Relaxed point defects in MgCdSi2As4 (I-4)

Each is one defect in a periodic cell, named by the atoms that it adds and removes. Nearby atoms may have rearranged, and its site needn't be the most stable one. Unless it was free, the lattice is the bulk crystal's, which may come from another functional.

Mg in place of one As atom (As23Cd6Mg7Si12, charge +4, atomic moments summing to 0.4 μB), relaxed in r2SCAN:
48
Lattice="-8.8696 2.9565 -5.4112 -2.9565 8.8696 5.4112 2.9565 8.8696 -5.4112" pbc="T T T"
Cd -5.927 8.793 -8.192
As -4.288 10.473 -6.822
As -7.349 13.076 -6.839
As -7.391 7.211 -6.718
Si -6.066 11.449 -5.812
Mg -8.814 14.819 -5.498
Si -5.975 5.943 -5.364
Mg -2.962 8.788 -5.351
As -1.178 10.261 -4.197
As -7.087 16.22 -4.151
As -7.184 4.371 -4.133
As 1.318 7.403 -4.113
As -7.2 10.323 -4.092
As -4.647 7.357 -4.048
Mg -5.649 12.269 -3.041
Si -5.886 2.984 -2.764
Cd -8.818 5.953 -2.797
Si 0.03 8.829 -2.765
Si -5.917 8.805 -2.731
Cd -8.966 11.948 -2.714
Cd -2.964 5.895 -2.625
Cd -2.583 11.686 -2.586
Si -5.914 14.989 -2.57
As -1.413 1.771 -1.352
As -1.486 7.705 -1.367
As -10.335 10.158 -1.37
As -4.538 10.241 -1.409
As -1.411 13.632 -1.383
As -4.505 4.192 -1.279
As -7.39 7.611 -1.321
As -7.337 13.591 -1.311
As -4.334 16.119 -1.328
Mg -0.132 5.919 -0.078
Mg -5.742 6.076 -0.069
Si -2.927 2.974 -0.04
Si -8.845 8.938 -0.03
Si -2.914 9.009 -0.042
Si -2.929 14.791 0.019
Mg -5.92 11.9 0.161
As -1.717 4.453 1.326
As -4.155 7.514 1.309
As -7.597 10.381 1.331
As -1.675 10.507 1.267
As -4.193 13.352 1.365
Si -2.91 5.994 2.627
Cd -5.853 8.977 2.693
Si -2.935 11.899 2.697
Mg -2.976 8.872 5.333

Mg in place of one As atom (As23Cd6Mg7Si12, charge -2, atomic moments summing to 0.4 μB), loosely relaxed in r2SCAN:
48
Lattice="-8.8696 2.9565 -5.4112 -2.9565 8.8696 5.4112 2.9565 8.8696 -5.4112" pbc="T T T"
Cd -5.966 8.821 -8.105
Si -2.936 11.75 -8.122
Cd -6.001 14.738 -8.081
As -4.369 10.438 -6.784
As -7.455 7.13 -6.707
As -7.374 12.894 -6.664
Si 0.01 11.761 -5.408
Si -5.881 17.656 -5.361
Mg -8.823 20.624 -5.424
Si -5.992 5.887 -5.321
Si -5.7 11.711 -5.267
Mg -2.937 8.969 -5.195
Mg -5.556 14.293 -5.068
As 1.273 7.417 -4.073
As -7.183 10.249 -4.084
As -7.219 4.357 -4.01
As -4.716 7.409 -4.049
As -7.124 16.147 -4.02
As -1.34 10.547 -3.902
Cd -3.766 12.793 -3.411
Cd -2.931 5.922 -2.779
Si -0.057 8.929 -2.798
Si -5.931 8.865 -2.657
Cd -8.808 11.826 -2.71
Si -0.002 14.768 -2.719
Cd -2.997 17.656 -2.666
Si -5.769 14.654 -2.447
As -4.351 10.253 -1.56
As -1.621 13.496 -1.521
As -4.359 4.143 -1.424
As -1.459 7.643 -1.385
As -1.431 1.63 -1.327
As -10.306 10.04 -1.324
As -7.294 7.483 -1.208
As -7.434 13.548 -1.198
As -4.477 16.111 -1.099
Mg -0.031 11.844 -0.157
Si -2.941 8.969 -0.093
Mg -5.858 11.788 -0.077
Mg -0.032 5.937 -0.035
Si -2.881 14.779 0.01
Mg -5.627 5.788 0.132
As -1.686 4.452 1.304
As -4.111 7.469 1.319
As -7.564 10.332 1.301
As -1.639 10.386 1.312
As -4.173 13.26 1.309
Si -2.957 11.786 2.69

Mg in place of one Si atom (As24Cd6Mg7Si11, charge -2), relaxed in r2SCAN:
48
Lattice="-8.8696 2.9565 -5.4112 -2.9565 8.8696 5.4112 2.9565 8.8696 -5.4112" pbc="T T T"
Mg -5.926 11.818 -10.779
Cd -5.865 8.892 -8.168
Cd -5.969 14.752 -8.131
As -4.32 10.558 -6.898
As -7.408 7.183 -6.77
As -7.57 13.162 -6.812
Mg -3.056 8.921 -5.46
Si -5.918 5.913 -5.437
Mg -8.872 8.868 -5.399
Mg -5.931 11.829 -5.433
Si -0.046 11.84 -5.426
Mg -8.878 14.785 -5.392
Si -5.876 17.689 -5.415
Mg -2.936 14.704 -5.306
As -7.139 4.403 -4.105
As -4.683 7.409 -4.092
As -1.364 10.364 -4.145
As -7.124 16.21 -4.088
As 1.204 7.464 -4.032
As -7.22 10.185 -4.002
As -4.607 13.379 -3.942
Si -5.853 2.889 -2.801
Cd -2.956 5.933 -2.725
Si -5.993 8.782 -2.68
Si -0.091 8.979 -2.735
Cd -8.837 11.76 -2.691
Si -5.828 14.829 -2.677
Si 0.009 14.775 -2.677
Cd -2.976 17.755 -2.695
Cd -2.942 11.874 -2.635
As -4.458 4.209 -1.383
As -4.443 10.041 -1.356
As -7.364 13.575 -1.367
As -1.461 1.715 -1.306
As -7.359 7.49 -1.269
As -1.456 7.627 -1.335
As -10.366 10.1 -1.27
As -1.438 13.57 -1.244
As -4.468 16.106 -1.237
Mg -5.855 11.845 -0.145
Si -2.962 8.844 0.015
Si -2.958 14.837 0.029
As -7.516 10.376 1.204
As -1.732 4.472 1.298
As -4.213 13.278 1.303
As -4.207 7.361 1.373
As -1.7 10.343 1.359
Si -2.962 11.82 2.697

Mg in place of one Si atom (As24Cd6Mg7Si11, charge -1, atomic moments summing to 0.5 μB), relaxed in r2SCAN:
48
Lattice="-8.8696 2.9565 -5.4112 -2.9565 8.8696 5.4112 2.9565 8.8696 -5.4112" pbc="T T T"
Mg -5.922 11.82 -10.79
Cd -5.906 8.863 -8.179
As -4.311 10.537 -6.933
As -7.413 7.176 -6.762
As -7.56 13.186 -6.848
Si -5.914 5.915 -5.433
Mg -8.875 8.86 -5.399
Mg -3.057 8.914 -5.445
Mg -5.921 11.813 -5.43
Si -0.042 11.831 -5.427
Mg -8.892 14.778 -5.366
Mg -2.921 14.716 -5.308
As -7.134 4.395 -4.117
As -4.683 7.41 -4.09
As -1.368 10.377 -4.128
As -7.103 16.203 -4.087
As 1.208 7.468 -4.041
As -7.238 10.192 -4
As -4.625 13.413 -3.95
Si -5.837 2.892 -2.818
Cd -8.891 5.892 -2.755
Cd -2.966 5.927 -2.725
Si -5.986 8.789 -2.685
Si -0.095 8.956 -2.733
Cd -8.844 11.765 -2.681
Si 0.01 14.778 -2.677
Cd -2.965 17.751 -2.697
Cd -2.954 11.867 -2.629
Si -5.836 14.84 -2.634
As -4.463 4.203 -1.372
As -4.453 10.05 -1.356
As -7.367 13.571 -1.355
As -1.461 1.709 -1.305
As -7.362 7.495 -1.278
As -1.458 7.616 -1.334
As -10.368 10.093 -1.266
As -1.453 13.571 -1.257
As -4.457 16.122 -1.226
Mg -5.852 11.853 -0.133
Si -8.823 8.83 -0.005
Si -2.953 8.852 0.006
Si -2.966 14.836 0.04
As -7.5 10.37 1.205
As -1.741 4.471 1.3
As -4.213 13.279 1.313
As -4.197 7.37 1.361
As -1.706 10.339 1.369
Si -2.968 11.819 2.702

Cd in place of one As atom (As23Cd7Mg6Si12, charge +1), relaxed in r2SCAN:
48
Lattice="-8.8696 2.9565 -5.4112 -2.9565 8.8696 5.4112 2.9565 8.8696 -5.4112" pbc="T T T"
Cd -5.978 8.71 -8.282
Cd -5.998 14.75 -8.145
As -4.403 10.367 -6.972
As -7.439 13.008 -6.759
As -7.468 7.196 -6.733
Si -5.86 11.612 -5.664
Si -5.994 5.933 -5.396
Mg -3.072 8.943 -5.293
As -7.091 16.173 -4.158
As -7.218 4.397 -4.094
As -4.713 7.387 -4.054
As 1.262 7.438 -4.075
As -7.178 10.322 -4.149
As -1.251 10.34 -4.106
Cd -5 13.222 -3.993
Si -5.943 2.902 -2.79
Si -5.964 8.868 -2.75
Cd -8.81 11.906 -2.762
Cd -3.002 5.885 -2.698
Si -0.036 8.861 -2.729
Cd -2.744 11.773 -2.53
Si -5.856 15.007 -2.488
As -7.431 7.61 -1.368
As -1.525 7.642 -1.359
As -10.33 10.168 -1.392
As -4.519 10.177 -1.376
As -1.467 1.732 -1.343
As -4.518 4.136 -1.34
As -7.39 13.647 -1.31
As -1.444 13.647 -1.306
As -4.436 16.254 -1.149
Mg -5.696 6.096 -0.208
Si -2.965 2.967 -0.017
Mg -0.068 5.95 -0.023
Si -8.881 8.894 -0.035
Si -2.972 8.948 -0.032
Mg 0.019 11.81 -0.034
Mg -5.943 11.911 -0.045
Si -2.982 14.861 0.037
As -7.594 10.392 1.244
As -1.74 4.481 1.309
As -4.215 7.47 1.343
As -1.712 10.424 1.314
As -4.23 13.314 1.31
Si -2.949 5.974 2.664
Cd -5.955 8.944 2.701
Si -2.984 11.859 2.69
Mg -2.971 8.866 5.361

Cd in place of one As atom (As23Cd7Mg6Si12, charge +3), relaxed in r2SCAN:
48
Lattice="-8.8696 2.9565 -5.4112 -2.9565 8.8696 5.4112 2.9565 8.8696 -5.4112" pbc="T T T"
Cd -5.988 8.768 -8.222
As -4.327 10.425 -6.896
As -7.365 13.05 -6.799
As -7.416 7.177 -6.724
Si -6.001 11.486 -5.714
Si -5.955 5.925 -5.384
Mg -3.004 8.86 -5.306
As -7.095 16.211 -4.165
As -7.18 4.381 -4.116
As 1.273 7.433 -4.102
As -7.176 10.301 -4.094
As -1.221 10.286 -4.119
As -4.664 7.357 -4.049
Cd -4.968 13.045 -3.856
Si -5.893 2.957 -2.772
Cd -8.854 5.919 -2.775
Cd -8.89 11.892 -2.768
Si -5.912 8.825 -2.723
Si -0.007 8.827 -2.697
Cd -2.981 5.885 -2.634
Cd -2.678 11.696 -2.511
Si -6.01 15.088 -2.456
As -10.326 10.152 -1.37
As -4.496 10.156 -1.365
As -1.438 1.736 -1.313
As -4.505 4.156 -1.285
As -7.393 7.598 -1.332
As -1.486 7.638 -1.315
As -7.375 13.574 -1.339
As -1.429 13.612 -1.309
As -4.374 16.15 -1.251
Mg -5.739 6.051 -0.089
Si -2.946 2.955 0.003
Mg -0.079 5.897 -0.008
Si -8.835 8.931 -0.031
Si -2.952 8.932 -0.013
Mg 0.019 11.795 -0.035
Mg -5.902 11.882 -0.012
Si -2.962 14.785 0.073
As -1.735 4.449 1.345
As -7.569 10.399 1.29
As -1.709 10.431 1.305
As -4.191 7.454 1.364
As -4.237 13.303 1.361
Si -2.932 5.957 2.681
Cd -5.892 8.968 2.702
Si -2.967 11.852 2.707
Mg -2.953 8.859 5.358

Cd in place of one As atom (As23Cd7Mg6Si12, charge -1), relaxed in r2SCAN:
48
Lattice="-8.8696 2.9565 -5.4112 -2.9565 8.8696 5.4112 2.9565 8.8696 -5.4112" pbc="T T T"
Cd -5.974 8.787 -8.231
Si -2.972 11.78 -8.136
Cd -5.958 14.799 -7.983
As -4.44 10.432 -6.874
As -7.467 12.965 -6.756
As -7.467 7.178 -6.737
Si -5.959 11.646 -5.536
Mg -8.796 14.756 -5.432
Si -5.875 17.708 -5.382
Si -6.039 5.909 -5.334
Mg -3.051 8.92 -5.328
Mg -2.749 14.555 -5.16
As -4.73 7.398 -4.062
As 1.245 7.423 -4.103
As -7.236 10.206 -4.09
As -1.243 10.329 -4.139
As -7.148 16.226 -4.096
As -7.253 4.403 -3.993
Cd -4.907 13.23 -3.986
Cd -2.655 12.186 -2.976
Cd -2.969 5.909 -2.777
Si -0.04 8.866 -2.771
Cd -8.781 11.889 -2.751
Si -5.936 8.835 -2.658
Cd -2.994 17.738 -2.683
Si -5.974 14.88 -2.521
As -4.383 10.248 -1.515
As -1.408 1.676 -1.352
As -4.403 4.162 -1.392
As -1.504 7.63 -1.381
As -10.243 10.143 -1.354
As -7.282 7.507 -1.158
As -7.464 13.612 -1.227
As -1.333 13.637 -1.236
As -4.49 16.145 -1.192
Si -2.963 8.962 -0.081
Mg -5.908 11.844 -0.094
Si -2.915 2.924 -0.041
Mg -0.094 5.901 -0.029
Mg -11.782 11.784 -0.015
Si -2.958 14.822 -0.005
As -4.165 7.455 1.327
As -7.581 10.387 1.294
As -1.671 10.397 1.293
As -4.201 13.276 1.28
As -1.712 4.442 1.357
Si -2.896 5.993 2.708
Si -2.951 11.823 2.665

Cd in place of one As atom (As23Cd7Mg6Si12, charge -3), loosely relaxed in r2SCAN:
48
Lattice="-8.8696 2.9565 -5.4112 -2.9565 8.8696 5.4112 2.9565 8.8696 -5.4112" pbc="T T T"
Cd -6.145 8.966 -8.1
Cd -5.938 14.827 -8.005
As -4.465 10.555 -6.86
As -7.542 13.067 -6.879
As -7.507 7.163 -6.697
Si -5.958 11.901 -5.616
Mg -8.812 14.825 -5.454
Si -6.001 5.916 -5.344
Mg -3.131 8.971 -5.313
Si -5.892 17.531 -5.291
Mg -2.478 14.463 -5.121
Cd -4.894 13.73 -4.375
As 1.175 7.486 -4.179
As -7.1 10.376 -4.202
As -1.324 10.426 -4.148
As -7.227 4.394 -4.025
As -4.822 7.477 -4.038
As -7.376 16.352 -3.926
Cd -3.06 12.189 -3.056
Cd -3.003 5.985 -2.874
Si -5.893 2.896 -2.766
Si -0.128 8.925 -2.839
Cd -8.764 11.85 -2.8
Cd -3.031 17.682 -2.666
Si -6.178 8.849 -2.576
Si -6.051 14.924 -2.583
As -4.398 10.19 -1.55
As -4.295 4.118 -1.478
As -1.369 1.61 -1.361
As -1.511 7.629 -1.426
As -1.437 13.587 -1.36
As -10.158 10.028 -1.346
As -7.453 13.59 -1.242
As -4.575 16.142 -1.164
As -7.326 7.121 -0.828
Si -2.874 2.893 -0.062
Si -2.96 8.976 -0.109
Mg -5.883 11.797 -0.14
Si -2.975 14.808 -0.054
Mg -0.021 6.025 0.004
Mg -11.699 11.713 -0.048
As -1.672 4.473 1.301
As -7.572 10.327 1.26
As -1.655 10.407 1.283
As -4.213 13.274 1.269
As -4.094 7.486 1.365
Si -2.879 5.961 2.718
Si -2.954 11.815 2.658

Cd in place of one As atom (As23Cd7Mg6Si12, charge +2, atomic moments summing to 0.5 μB), relaxed in r2SCAN:
48
Lattice="-8.8696 2.9565 -5.4112 -2.9565 8.8696 5.4112 2.9565 8.8696 -5.4112" pbc="T T T"
Cd -6 8.753 -8.255
As -4.377 10.405 -6.947
As -7.413 13.042 -6.779
As -7.451 7.191 -6.737
Si -5.933 11.568 -5.68
Si -5.981 5.937 -5.398
Mg -3.052 8.922 -5.299
As -7.108 16.206 -4.164
As -7.207 4.399 -4.112
As -4.697 7.379 -4.056
As 1.26 7.448 -4.099
As -7.191 10.316 -4.132
As -1.239 10.321 -4.115
Cd -4.993 13.171 -3.945
Si -5.924 2.934 -2.794
Cd -8.921 5.902 -2.764
Cd -8.855 11.901 -2.773
Cd -2.997 5.886 -2.682
Si -0.027 8.849 -2.713
Si -5.95 8.857 -2.747
Cd -2.727 11.738 -2.527
Si -5.945 15.052 -2.482
As -7.428 7.614 -1.365
As -10.339 10.166 -1.389
As -4.52 10.174 -1.377
As -1.464 1.737 -1.338
As -4.517 4.147 -1.325
As -1.518 7.643 -1.347
As -7.395 13.615 -1.331
As -1.451 13.637 -1.319
As -4.422 16.216 -1.197
Mg -5.7 6.104 -0.195
Si -2.961 2.968 -0.015
Mg -0.08 5.932 -0.027
Si -8.869 8.92 -0.04
Si -2.971 8.948 -0.032
Mg 0.004 11.816 -0.039
Mg -5.932 11.905 -0.036
Si -2.982 14.834 0.046
As -1.745 4.475 1.315
As -4.211 7.472 1.346
As -7.587 10.4 1.257
As -1.719 10.432 1.303
As -4.236 13.313 1.325
Si -2.951 5.972 2.663
Cd -5.938 8.957 2.697
Si -2.985 11.858 2.692
Mg -2.967 8.873 5.35

Cd in place of one As atom (As23Cd7Mg6Si12, charge -2, atomic moments summing to 0.4 μB), relaxed in r2SCAN:
48
Lattice="-8.8696 2.9565 -5.4112 -2.9565 8.8696 5.4112 2.9565 8.8696 -5.4112" pbc="T T T"
Cd -5.981 8.82 -8.201
Si -2.955 11.78 -8.137
Cd -5.931 14.782 -7.95
As -4.436 10.458 -6.859
As -7.482 7.177 -6.745
As -7.459 12.963 -6.747
Si -5.924 11.694 -5.499
Si -6.038 5.914 -5.35
Mg -8.773 14.748 -5.403
Si -5.864 17.717 -5.383
Mg -3.048 8.93 -5.326
Mg -2.818 14.586 -5.166
As -4.744 7.417 -4.07
As 1.24 7.417 -4.104
As -7.244 10.222 -4.136
As -1.235 10.323 -4.129
As -7.168 16.282 -4.078
As -7.243 4.397 -3.999
Cd -4.844 13.255 -3.985
Cd -2.721 12.114 -2.934
Cd -2.995 5.91 -2.779
Si -0.038 8.863 -2.767
Cd -8.779 11.889 -2.76
Si -5.957 8.875 -2.68
Cd -2.985 17.717 -2.699
Si -5.94 14.903 -2.586
As -4.372 10.227 -1.503
As -1.41 1.672 -1.355
As -4.413 4.172 -1.368
As -1.508 7.618 -1.39
As -10.243 10.138 -1.351
As -7.453 13.655 -1.271
As -7.265 7.532 -1.174
As -1.347 13.585 -1.219
As -4.49 16.144 -1.19
Mg -5.896 11.874 -0.166
Si -2.989 8.915 -0.063
Si -2.915 2.92 -0.031
Mg -0.113 5.893 -0.026
Mg -11.783 11.779 -0.013
Si -2.956 14.807 -0.01
As -7.55 10.405 1.277
As -1.683 10.384 1.28
As -4.216 13.276 1.279
As -1.698 4.416 1.379
As -4.152 7.401 1.351
Si -2.902 5.946 2.742
Si -2.956 11.816 2.651

Cd in place of one Si atom (As24Cd7Mg6Si11, charge -2), relaxed in r2SCAN:
48
Lattice="-8.8696 2.9565 -5.4112 -2.9565 8.8696 5.4112 2.9565 8.8696 -5.4112" pbc="T T T"
Mg -5.915 11.817 -10.784
Cd -5.826 8.745 -8.15
Si -2.957 11.762 -8.102
Cd -5.989 14.81 -8.002
As -4.361 10.438 -6.753
As -7.399 7.139 -6.702
As -7.4 13.004 -6.675
Mg -8.857 8.889 -5.427
Si -5.808 11.744 -5.449
Si -5.99 5.809 -5.334
Mg -2.903 8.87 -5.275
As -7.268 16.274 -4.33
As -4.556 13.221 -4.248
As -4.716 7.386 -4.07
As -7.151 10.337 -4.097
As 1.338 7.376 -3.973
As -1.178 10.36 -4.013
As -7.255 4.393 -3.934
Cd -2.94 5.908 -2.77
Cd -2.988 11.833 -2.761
Si -5.945 8.865 -2.71
Si 0.047 8.85 -2.695
Cd -8.846 11.899 -2.743
Cd -5.907 14.799 -2.696
Cd -2.964 17.722 -2.655
As -4.403 4.171 -1.371
As -10.404 10.217 -1.44
As -1.521 13.586 -1.398
As -1.419 1.703 -1.335
As -1.472 7.625 -1.35
As -7.406 7.67 -1.305
As -4.476 10.145 -1.341
As -7.49 13.44 -1.162
As -4.357 16.155 -1.143
Mg -0.055 11.864 -0.153
Mg -5.915 5.875 -0.096
Si -8.984 8.931 -0.063
Si -2.919 2.955 -0.004
Si -2.973 8.896 -0.025
Si -2.898 14.866 0.034
Mg -5.961 11.816 0.058
As -1.694 4.486 1.331
As -4.249 7.387 1.265
As -7.65 10.313 1.334
As -1.698 10.408 1.276
As -4.164 13.291 1.297
Si -2.998 5.95 2.663
Si -2.937 11.843 2.697

Cd in place of one Si atom (As24Cd7Mg6Si11, charge -1, atomic moments summing to 0.6 μB), relaxed in r2SCAN:
48
Lattice="-8.8696 2.9565 -5.4112 -2.9565 8.8696 5.4112 2.9565 8.8696 -5.4112" pbc="T T T"
Mg -5.917 11.819 -10.773
Cd -5.807 8.728 -8.109
Si -2.957 11.766 -8.102
Cd -5.986 14.814 -8.025
As -7.394 7.135 -6.694
As -4.348 10.451 -6.73
As -7.401 13.01 -6.706
Si -5.843 11.743 -5.464
Mg -8.856 8.89 -5.425
Si -5.988 5.809 -5.319
Mg -2.905 8.847 -5.273
As -7.275 16.259 -4.383
As -4.574 13.274 -4.311
As -4.707 7.377 -4.063
As -7.16 10.347 -4.093
As 1.349 7.366 -3.961
As -1.197 10.356 -4.013
As -7.253 4.389 -3.934
Cd -2.939 5.904 -2.751
Cd -3.015 11.863 -2.753
Si 0.035 8.841 -2.694
Si -5.931 8.88 -2.726
Cd -8.862 11.883 -2.731
Cd -5.91 14.81 -2.651
Cd -2.932 17.744 -2.667
As -4.403 4.161 -1.365
As -10.417 10.207 -1.421
As -1.519 13.586 -1.386
As -1.418 1.705 -1.318
As -1.472 7.623 -1.342
As -7.398 7.675 -1.341
As -4.475 10.154 -1.344
As -7.503 13.436 -1.172
As -4.318 16.166 -1.161
Mg -0.084 11.797 -0.164
Mg -5.887 5.917 -0.14
Si -8.944 8.937 -0.083
Si -2.924 2.952 0.006
Si -2.972 8.896 -0.026
Mg -5.96 11.815 0.054
Si -2.898 14.853 0.062
As -1.697 4.486 1.329
As -4.249 7.391 1.264
As -7.644 10.313 1.34
As -1.711 10.397 1.297
As -4.172 13.284 1.306
Si -2.994 5.948 2.659
Si -2.942 11.843 2.714

Si in place of one Mg atom (As24Cd6Mg5Si13, charge +2), loosely relaxed in r2SCAN:
48
Lattice="-8.8696 2.9565 -5.4112 -2.9565 8.8696 5.4112 2.9565 8.8696 -5.4112" pbc="T T T"
Cd -5.857 8.857 -8.064
Si -2.992 11.734 -8.098
Cd -5.983 14.817 -8.093
As -7.42 7.148 -6.752
As -4.411 10.535 -6.653
As -7.391 13.088 -6.703
Si -5.957 5.867 -5.458
Si -5.916 11.826 -5.38
Si -0.009 11.794 -5.362
Mg -8.851 14.815 -5.43
Si -5.948 17.787 -5.351
Mg -3.004 8.783 -5.317
As -7.312 4.324 -4.1
As 1.399 7.477 -4.108
As -7.19 10.313 -4.091
As -1.262 10.303 -4.072
As -4.648 13.34 -4.09
As -7.174 16.249 -4.067
As -4.76 7.309 -4.017
Cd -8.831 11.884 -2.753
Cd -2.945 5.905 -2.709
Si -5.96 8.87 -2.706
Si 0.05 8.928 -2.712
Cd -2.977 11.828 -2.722
Si -5.902 14.786 -2.712
Cd -2.973 17.677 -2.739
As -4.427 4.159 -1.367
As -1.414 7.606 -1.39
As -4.459 10.112 -1.354
As -1.442 13.529 -1.368
As -1.381 1.585 -1.302
As -7.458 7.674 -1.332
As -10.444 10.263 -1.317
As -7.354 13.525 -1.322
As -4.46 16.04 -1.3
Mg -5.935 5.912 -0.068
Si -2.925 8.876 -0.071
Si -2.898 14.795 -0.057
Mg -0.002 5.911 -0.027
Mg -5.853 11.86 -0.004
As -4.222 7.391 1.235
As -1.711 4.493 1.322
As -7.588 10.394 1.331
As -1.667 10.361 1.264
As -4.14 13.32 1.351
Si -3.031 5.959 2.659
Si -2.883 11.785 2.666
Si -2.961 8.863 5.402

Si in place of one Cd atom (As24Cd5Mg6Si13, charge +2), relaxed in r2SCAN:
48
Lattice="-8.8696 2.9565 -5.4112 -2.9565 8.8696 5.4112 2.9565 8.8696 -5.4112" pbc="T T T"
Cd -5.918 8.908 -8.11
Si -2.961 11.842 -8.05
Si -5.903 14.777 -8.105
As -7.428 7.184 -6.777
As -7.302 13.21 -6.813
As -4.407 10.582 -6.708
Si -5.953 5.978 -5.419
Mg -2.943 8.859 -5.418
Si 0.048 11.755 -5.43
Si -5.855 11.869 -5.4
Mg -2.955 14.727 -5.389
Si -5.984 17.706 -5.389
As -4.661 7.412 -4.088
As 1.275 7.419 -4.108
As -1.266 10.345 -4.091
As -7.196 10.368 -4.127
As -7.278 4.523 -3.99
As -4.669 13.34 -4.013
As -7.207 16.228 -4.041
Si -5.956 8.854 -2.789
Si 0.04 8.912 -2.79
Cd -2.894 5.953 -2.725
Cd -8.885 11.834 -2.713
Cd -3.016 11.774 -2.664
Si 0.028 14.728 -2.665
Si -5.961 14.783 -2.661
As -1.434 1.665 -1.387
As -7.479 7.5 -1.405
As -4.382 4.233 -1.316
As -1.386 7.687 -1.341
As -4.551 10.04 -1.286
As -10.36 10.11 -1.324
As -7.428 13.514 -1.285
As -1.478 13.504 -1.335
As -4.456 16.033 -1.335
Mg 0.024 5.931 -0.048
Si -2.95 8.848 -0.016
Mg -5.931 11.834 0.013
Mg -0.022 11.855 0.015
Si -2.957 14.787 -0.014
As -4.145 7.283 1.294
As -7.662 10.389 1.313
As -1.704 10.353 1.303
As -4.205 13.282 1.303
As -1.545 4.337 1.4
Cd -5.91 8.833 2.665
Si -2.949 11.824 2.661
Mg -2.966 8.863 5.39

As in place of one Si atom (As49Cd12Mg12Si23, charge +1), relaxed in r2SCAN:
96
Lattice="-8.8696 -8.8696 -5.4112 -8.8696 8.8696 5.4112 -5.9131 5.9131 -10.8224" pbc="T T T"
As -13.076 -1.497 -14.914
Cd -14.781 0.003 -13.55
As -13.283 1.711 -12.173
As -13.27 -4.208 -12.15
As -19.192 1.708 -12.144
Mg -11.794 0.043 -10.868
Si -14.755 2.983 -10.849
Si -8.863 2.961 -10.831
Mg -17.742 5.919 -10.816
As -13.476 -1.495 -9.56
As -16.09 1.498 -9.562
As -10.116 -4.463 -9.503
As -10.109 1.458 -9.501
As -19.454 4.463 -9.497
As -13.529 4.457 -9.485
As -7.621 4.458 -9.498
As -16.032 7.371 -9.495
As -10.127 7.374 -9.497
Cd -11.806 -2.989 -8.095
As -14.783 0.002 -8.116
Si -8.864 0.003 -8.118
Cd -17.76 2.991 -8.093
Cd -11.79 2.977 -8.142
Cd -5.919 2.957 -8.121
Si -20.7 5.923 -8.122
Si -14.78 5.923 -8.116
Si -8.875 5.913 -8.129
Cd -17.739 8.871 -8.118
Cd -11.83 8.872 -8.117
As -7.407 7.161 -6.767
As -10.323 -7.167 -6.74
As -16.277 -1.309 -6.675
As -10.322 -1.256 -6.748
As -13.287 1.31 -6.68
As -7.414 1.253 -6.744
As -16.236 4.673 -6.739
As -10.313 4.666 -6.733
As -19.242 7.16 -6.744
As -13.326 7.167 -6.741
As -16.235 10.571 -6.739
Mg -8.9 8.82 -5.451
Mg -14.738 -2.99 -5.367
Mg -8.865 -2.959 -5.41
Si -11.802 -0.026 -5.393
Si -5.915 0.002 -5.417
Mg -14.828 2.986 -5.368
Mg -8.863 2.953 -5.413
Mg -2.956 2.95 -5.409
Si -17.741 5.919 -5.41
Si -11.83 5.91 -5.419
Si -5.937 5.89 -5.439
Mg -14.782 8.87 -5.407
Si -11.828 11.827 -5.41
As -10.581 -4.413 -4.09
As -13.071 -1.492 -4.061
As -7.162 -1.497 -4.089
As -16.496 1.495 -4.06
As -10.579 1.506 -4.084
As -4.668 1.502 -4.088
As -13.072 4.41 -4.086
As -7.167 4.418 -4.076
As -16.492 7.414 -4.083
As -10.592 7.412 -4.082
As -13.075 10.331 -4.08
Si -11.82 -2.966 -2.702
Si -5.905 -2.948 -2.716
Cd -14.783 0.003 -2.682
Cd -8.861 0 -2.707
Cd -2.96 0.008 -2.709
Si -17.742 2.964 -2.694
Si -11.832 2.955 -2.7
Si -5.914 2.954 -2.709
Cd -14.781 5.918 -2.708
Cd -8.905 5.894 -2.729
Si -11.835 8.871 -2.703
As -10.379 -1.704 -1.326
As -4.453 -1.704 -1.337
As -13.282 1.709 -1.322
As -7.369 1.709 -1.329
As -16.279 4.214 -1.334
As -10.377 4.203 -1.326
As -4.458 4.199 -1.333
As -13.281 7.619 -1.325
As -10.368 10.123 -1.342
Mg -5.91 -0.001 -0.007
Si -2.956 2.95 -0.004
Si -14.784 2.963 -0.003
Si -8.871 2.956 -0.003
Mg -11.833 5.91 -0.001
Si -8.894 8.894 0.022
As -13.534 4.454 1.329
As -7.628 4.461 1.326
As -10.12 7.36 1.324
Si -8.869 5.913 2.713
As -7.413 7.161 4.082
Mg -8.868 8.868 5.41
